Relaxed structures from a DFT study of the recoil ejection of HfF from the surface of initially bare monoclinic HfO2(-111), then modified (O replaced by 2 F: 0.8 per nm²); 1 Hf-F and 1 F-Hf bonds to the surface and whose Hf lies 1.23 Å below the highest atom

They can include metastable forms, forms that only their symmetry keeps from distorting, and reference structures, such as a clean host or a free molecule. Many lattices were held, and may come from another functional. Learned potentials proposed many of the starting structures, and made any amorphous part.

A slab (2 F, 36 Hf and 71 O atoms), relaxed in r2SCAN with the first 36 atoms held:
109
Lattice="11.8704 0 0 -4.9449 11.0328 0 0 0 23" pbc="T T F"
O 7.925 3.174 2
O 2.319 6.852 2
O -3.286 10.529 2
O 10.59 0.415 2.448
O 4.985 4.093 2.448
O -0.62 7.771 2.448
O 4.385 0.5 2.553
O -1.22 4.177 2.553
O 5.045 7.855 2.553
O 8.164 0.628 2.949
Hf 9.442 2.306 2.904
O 2.559 4.306 2.949
Hf 3.837 5.984 2.904
O -3.046 7.983 2.949
Hf -1.768 9.662 2.904
O 1.771 1.988 3.135
O 8.036 5.665 3.135
O 2.431 9.343 3.135
Hf 3.791 2.556 3.16
Hf -1.815 6.234 3.16
Hf 4.451 9.911 3.16
Hf 6.25 0.095 3.445
Hf 0.579 0.316 3.425
Hf 0.645 3.773 3.445
Hf 6.844 3.994 3.425
Hf 6.91 7.45 3.445
Hf 1.239 7.671 3.425
O 5.826 2.099 3.943
O 0.221 5.776 3.943
O 6.486 9.454 3.943
O -0.571 2.208 4.154
O 5.695 5.886 4.154
O 0.089 9.564 4.154
O 8.513 3.061 4.492
O 2.908 6.738 4.492
O -2.697 10.416 4.492
O 3.738 2.901 5.114
O -1.863 6.575 5.126
O 4.394 10.26 5.131
O 6.641 0.176 5.495
O 1.03 3.854 5.49
O 7.298 7.541 5.49
O 0.232 0.272 5.727
O 6.482 3.944 5.726
O 0.897 7.633 5.73
Hf 5.503 2.021 6.034
Hf -0.12 5.703 6.022
Hf 6.135 9.391 6.023
O 4.217 0.424 6.165
O -1.385 4.111 6.204
O 4.874 7.793 6.18
Hf -0.307 2.253 6.275
Hf 5.987 5.925 6.275
Hf 0.376 9.604 6.267
Hf 8.519 3.532 6.489
Hf 2.943 7.236 6.495
Hf -2.656 10.877 6.462
O 9.649 1.677 6.556
O 4.052 5.354 6.598
O -1.564 9.027 6.576
Hf 2.779 3.773 6.701
Hf -2.844 7.426 6.736
Hf 8.364 0.111 6.769
O 1.759 1.829 7.036
O 8.038 5.518 7.02
O 2.432 9.212 7.057
O 7.229 1.929 7.267
O 1.621 5.611 7.253
O -3.983 9.283 7.266
O 4.435 2.813 7.595
O -1.075 6.571 7.626
O 5.185 10.257 7.635
O 6.059 6.516 8.247
O -0.233 2.725 8.306
O 0.422 10.126 8.267
O 8.901 3.559 8.568
O 3.228 7.257 8.6
O -2.37 10.955 8.576
O 2.416 3.687 8.795
O -3.164 7.368 8.822
O 8.045 0.061 8.868
Hf 1.509 1.724 9.177
O 6.388 3.869 9.171
Hf 7.658 5.457 9.346
Hf 1.998 5.686 9.298
Hf 2.098 9.168 9.327
Hf -3.578 9.365 9.307
Hf 7.627 2.086 9.449
Hf 4.471 3.269 9.536
O 0.287 0.146 9.636
Hf -1.113 6.913 9.58
O 0.896 7.48 9.606
Hf 5.17 10.597 9.593
Hf -1.315 3.488 9.81
Hf 5.09 7.184 9.827
O 5.703 1.562 9.889
O 0.11 5.118 9.85
O 6.405 8.849 9.867
Hf -0.488 10.865 9.856
O 9.711 1.553 10.092
O 3.871 5.287 10.161
O -2.299 5.385 10.231
O -1.705 8.995 10.17
O 3.251 1.696 10.263
O 3.953 9.051 10.28
O 6.553 6.237 10.744
O 1.01 9.99 10.746
F 0.396 2.613 10.759
F 8.07 3.247 11.038
